Relaxed structures: amorphous Al0.8Nd0.2O0.91N0.39 on GaN

The learned potential PET-MAD made the insulator by melting and quenching. DFT then relaxed each cell, the stacks only partly.

A periodic stack with two interfaces, and hydrogen caps where the channel is cut (Al45Ga120H18N144Nd11O57), relaxed in r2SCAN:
395
Lattice="9.5674 5.5237 0 -9.5674 5.5237 0 0 0 47.011" pbc="T T T"
Ga 1.618 2.729 0.043
Ga -4.758 2.799 0.04
Ga 0.032 5.449 0.048
Ga -3.182 5.505 0.027
Ga -4.708 8.213 0.016
Ga -1.554 2.723 0.061
Ga 3.227 5.554 0.193
N -1.563 10.097 0.51
N 4.852 4.565 0.588
N 0.075 7.316 0.648
N 6.39 7.309 0.553
N -6.333 7.36 0.624
N -3.11 7.355 0.625
N 1.611 10.098 0.603
N 0.025 1.82 0.688
N -4.768 4.608 0.685
N -1.596 4.559 0.681
N 1.656 4.573 0.685
N 3.224 7.403 0.675
Ga -1.59 10.118 2.526
Ga 0.003 1.834 2.615
Ga -4.784 4.609 2.607
Ga -1.598 4.602 2.613
Ga 1.594 4.597 2.623
Ga 4.805 4.593 2.588
Ga -6.371 7.361 2.586
Ga -3.169 7.365 2.577
Ga 0.011 7.367 2.572
Ga 3.181 7.388 2.61
Ga 6.377 7.352 2.57
Ga 1.597 10.117 2.558
N 0 0 3.237
N -4.784 2.762 3.237
N -1.595 2.762 3.237
N 1.595 2.762 3.237
N 4.784 2.762 3.237
N -6.378 5.524 3.237
N -3.189 5.524 3.237
N 0 5.524 3.237
N 3.189 5.524 3.237
N 6.378 5.524 3.237
N -1.595 8.286 3.237
N 1.595 8.286 3.237
Ga 0 0 5.194
Ga -4.784 2.762 5.194
Ga -1.595 2.762 5.194
Ga 1.595 2.762 5.194
Ga 4.784 2.762 5.194
Ga -6.378 5.524 5.194
Ga -3.189 5.524 5.194
Ga 0 5.524 5.194
Ga 3.189 5.524 5.194
Ga 6.378 5.524 5.194
Ga -1.595 8.286 5.194
Ga 1.595 8.286 5.194
N -3.189 1.841 5.835
N 0 1.841 5.835
N 3.189 1.841 5.835
N -7.973 4.603 5.835
N -4.784 4.603 5.835
N -1.595 4.603 5.835
N 1.595 4.603 5.835
N 4.784 4.603 5.835
N 7.973 4.603 5.835
N -3.189 7.365 5.835
N 0 7.365 5.835
N 3.189 7.365 5.835
Ga -3.189 1.841 7.792
Ga 0 1.841 7.792
Ga 3.189 1.841 7.792
Ga -7.973 4.603 7.792
Ga -4.784 4.603 7.792
Ga -1.595 4.603 7.792
Ga 1.595 4.603 7.792
Ga 4.784 4.603 7.792
Ga 7.973 4.603 7.792
Ga -3.189 7.365 7.792
Ga 0 7.365 7.792
Ga 3.189 7.365 7.792
N 0 0 8.432
N -4.784 2.762 8.432
N -1.595 2.762 8.432
N 1.595 2.762 8.432
N 4.784 2.762 8.432
N -6.378 5.524 8.432
N -3.189 5.524 8.432
N 0 5.524 8.432
N 3.189 5.524 8.432
N 6.378 5.524 8.432
N -1.595 8.286 8.432
N 1.595 8.286 8.432
Ga 0 0 10.389
Ga -4.784 2.762 10.389
Ga -1.595 2.762 10.389
Ga 1.595 2.762 10.389
Ga 4.784 2.762 10.389
Ga -6.378 5.524 10.389
Ga -3.189 5.524 10.389
Ga 0 5.524 10.389
Ga 3.189 5.524 10.389
Ga 6.378 5.524 10.389
Ga -1.595 8.286 10.389
Ga 1.595 8.286 10.389
N -3.189 1.841 11.029
N 0 1.841 11.029
N 3.189 1.841 11.029
N -7.973 4.603 11.029
N -4.784 4.603 11.029
N -1.595 4.603 11.029
N 1.595 4.603 11.029
N 4.784 4.603 11.029
N 7.973 4.603 11.029
N -3.189 7.365 11.029
N 0 7.365 11.029
N 3.189 7.365 11.029
H -3.189 1.841 12.049
H 0 1.841 12.049
H 3.189 1.841 12.049
H -7.973 4.603 12.049
H -1.595 4.603 12.049
H 4.784 4.603 12.049
H -3.189 7.365 12.049
H 0 7.365 12.049
H 3.189 7.365 12.049
H -3.189 1.841 16.009
H 0 1.841 16.009
H 3.189 1.841 16.009
H -7.973 4.603 16.009
H -1.595 4.603 16.009
H 4.784 4.603 16.009
H -3.189 7.365 16.009
H 0 7.365 16.009
H 3.189 7.365 16.009
N -3.189 1.841 17.029
N 0 1.841 17.029
N 3.189 1.841 17.029
N -7.973 4.603 17.029
N -4.784 4.603 17.029
N -1.595 4.603 17.029
N 1.595 4.603 17.029
N 4.784 4.603 17.029
N 7.973 4.603 17.029
N -3.189 7.365 17.029
N 0 7.365 17.029
N 3.189 7.365 17.029
Ga 0 0 17.669
Ga -4.784 2.762 17.669
Ga -1.595 2.762 17.669
Ga 1.595 2.762 17.669
Ga 4.784 2.762 17.669
Ga -6.378 5.524 17.669
Ga -3.189 5.524 17.669
Ga 0 5.524 17.669
Ga 3.189 5.524 17.669
Ga 6.378 5.524 17.669
Ga -1.595 8.286 17.669
Ga 1.595 8.286 17.669
N 0 0 19.626
N -4.784 2.762 19.626
N -1.595 2.762 19.626
N 1.595 2.762 19.626
N 4.784 2.762 19.626
N -6.378 5.524 19.626
N -3.189 5.524 19.626
N 0 5.524 19.626
N 3.189 5.524 19.626
N 6.378 5.524 19.626
N -1.595 8.286 19.626
N 1.595 8.286 19.626
Ga -3.189 1.841 20.266
Ga 0 1.841 20.266
Ga 3.189 1.841 20.266
Ga -7.973 4.603 20.266
Ga -4.784 4.603 20.266
Ga -1.595 4.603 20.266
Ga 1.595 4.603 20.266
Ga 4.784 4.603 20.266
Ga 7.973 4.603 20.266
Ga -3.189 7.365 20.266
Ga 0 7.365 20.266
Ga 3.189 7.365 20.266
N -3.189 1.841 22.223
N 0 1.841 22.223
N 3.189 1.841 22.223
N -7.973 4.603 22.223
N -4.784 4.603 22.223
N -1.595 4.603 22.223
N 1.595 4.603 22.223
N 4.784 4.603 22.223
N 7.973 4.603 22.223
N -3.189 7.365 22.223
N 0 7.365 22.223
N 3.189 7.365 22.223
Ga 0 0 22.863
Ga -4.784 2.762 22.863
Ga -1.595 2.762 22.863
Ga 1.595 2.762 22.863
Ga 4.784 2.762 22.863
Ga -6.378 5.524 22.863
Ga -3.189 5.524 22.863
Ga 0 5.524 22.863
Ga 3.189 5.524 22.863
Ga 6.378 5.524 22.863
Ga -1.595 8.286 22.863
Ga 1.595 8.286 22.863
N 0 0 24.82
N -4.784 2.762 24.82
N -1.595 2.762 24.82
N 1.595 2.762 24.82
N 4.784 2.762 24.82
N -6.378 5.524 24.82
N -3.189 5.524 24.82
N 0 5.524 24.82
N 3.189 5.524 24.82
N 6.378 5.524 24.82
N -1.595 8.286 24.82
N 1.595 8.286 24.82
Ga 7.965 4.606 25.439
Ga -3.203 7.364 25.429
Ga 0.004 1.849 25.469
Ga 3.181 1.855 25.459
Ga -7.97 4.61 25.468
Ga -4.8 4.596 25.467
Ga -1.591 4.602 25.482
Ga 1.588 4.61 25.53
Ga 4.781 4.613 25.457
Ga 0.009 7.355 25.47
Ga 3.194 7.372 25.521
Ga 6.364 7.367 25.483
N -0.03 1.853 27.423
N 3.159 1.932 27.376
N -4.853 4.617 27.396
N 4.784 4.645 27.38
N 7.941 4.585 27.382
N -7.997 4.656 27.425
N -3.241 7.357 27.379
N -0.014 7.366 27.436
N 6.331 7.367 27.441
N -1.633 4.598 27.463
N 1.532 4.65 27.506
N 3.171 7.421 27.499
Ga -1.657 8.255 27.929
Ga -1.632 2.733 28.045
Ga 4.768 2.823 27.983
Ga -3.272 5.51 27.973
Ga 9.521 5.541 27.992
Ga 6.366 5.523 28.056
Ga -6.413 5.635 28.072
Ga 1.568 8.344 28.062
Ga -4.783 2.812 28.207
Ga 1.551 2.788 28.171
Ga -0.069 5.549 28.188
Ga 3.184 5.538 28.179
O -1.618 8.009 29.825
O -1.705 2.406 29.901
O 4.768 3.031 29.877
O -3.379 5.583 29.856
N -6.268 5.938 29.923
O -0.353 10.796 29.855
N 1.606 2.672 30.042
O 6.53 5.353 29.951
N 3.49 5.552 29.989
O 1.32 8.558 29.957
N -4.645 3.148 30.111
O -0.51 5.571 30.09
Al -0.341 9.047 30.404
Al 3.305 2.216 30.457
Al 4.974 4.706 30.634
Al -4.952 4.905 30.601
Al -2.05 6.424 30.628
Al 7.883 6.31 30.839
Al -3.014 2.986 31.013
Nd 3.135 7.371 31.181
Nd 0.353 3.816 31.477
Nd -8.043 5.56 31.573
O -0.351 1.36 31.991
O -2.032 4.104 32.031
O 6.594 7.054 32.012
O -0.419 9.473 32.039
O -2.912 6.906 32.128
O 3.467 2.359 32.323
O 4.863 4.737 32.378
N -5.477 5.005 32.404
Al -4.822 6.66 32.885
O 2.036 5.182 32.958
Al 3.526 4.084 33.25
O 4.282 7.663 33.241
N 1.797 8.303 33.384
Al -6.076 3.681 33.613
Al 0.163 9.164 33.665
Al -0.491 1.193 33.768
Al -1.811 3.89 33.779
Al 5.877 7.083 33.758
Al -2.388 7.183 33.79
Al 1.751 6.602 34.005
O -0.289 2.991 34.116
N -8.814 5.402 34.103
O 7.478 6.166 34.282
O -1.751 5.558 34.424
O -3.215 3.219 34.533
N -4.087 7.076 34.501
N -1.07 8.141 34.61
N 3.49 3.886 35.109
O -6.088 4.668 35.144
O 5.214 6.332 35.389
Al -7.777 5.163 35.558
N 1.085 6.211 35.671
Al -4.736 8.244 35.738
Al -0.756 6.159 35.798
Nd -3.966 5.051 35.903
Al 6.811 5.752 35.86
Al -1.737 8.753 36.191
Nd 1.395 3.76 36.264
N 6.18 4.005 36.347
Al 4.233 5.202 36.379
O 1.583 9.219 36.6
O 1.327 1.047 36.7
O -1.001 4.519 36.753
O -1.848 1.396 36.883
Al 1.817 7.436 36.917
O -1.653 7.143 37.053
O -0.876 10.021 37.145
O -4.929 6.995 37.188
O 3.301 6.603 37.302
Al -1.781 3.093 37.557
Al -0.304 0.802 37.718
N 3.843 4.179 37.941
O -3.363 3.817 37.957
Al 0.5 9.379 38.056
O 1.271 4.832 38.551
Nd -6.84 6.357 38.693
N 1.051 7.762 38.654
Nd -3.91 8.566 38.659
N -0.512 2.387 38.775
Al 2.955 5.526 38.77
O -8.904 5.346 38.937
Nd -0.848 6.259 39.105
Al 0.802 3.443 39.533
Al -4.162 4.048 39.544
N -6.01 4.334 39.711
Al 2.403 8.274 39.865
O -1.876 8.023 40.059
O 2.15 2.519 40.176
O -3.091 5.275 40.305
N 3.202 6.534 40.336
O -3.822 2.599 40.516
O -0.298 4.325 40.613
O -4.402 8.491 41.015
Nd -1.655 2.203 41.091
Al 4.758 6.876 41.346
Al -6.451 4.527 41.632
Al -2.705 8.36 41.562
N 1.881 8.645 41.637
O 6.203 6.07 41.869
Al 2.216 6.882 41.986
Al -3.303 5.37 42.053
Nd 3.275 2.165 42.205
O -7.578 5.802 42.19
Al -0.142 4.683 42.278
N -4.936 4.881 42.63
O -1.822 9.508 42.579
O -2.935 7.002 42.717
O -1.855 4.456 42.807
N 0.923 5.983 42.895
O 3.789 6.975 42.898
O -1.039 1.037 43.041
O 0.515 3.199 43.026
Al 7.116 5.487 43.23
Nd 0.523 9.833 43.307
O 3.193 4.007 43.572
Al 1.486 4.269 44.222
Al -0.066 1.914 44.361
Al -4.881 4.719 44.46
Al 0.253 6.882 44.502
Al -2.922 7.269 44.499
Al 4.563 4.465 44.593
Al 3.382 7.381 44.571
Al -1.673 4.489 44.656
O 6.153 5.337 44.761
N -1.275 7.879 44.98
N 1.682 8.001 44.962
O 0.117 0.295 45.149
N -3.204 5.454 45.104
O -4.356 8.346 45.092
O 1.405 2.74 45.229
O -1.472 2.795 45.177
O -4.949 2.994 45.166
N 0.021 5.169 45.18
O -6.216 5.547 45.176
O 3.52 5.732 45.358
Ga -1.458 8.214 46.841
Ga 6.424 5.479 46.858
Ga 1.62 8.267 46.873
Ga -9.509 5.529 46.961
Ga -6.372 5.513 46.964
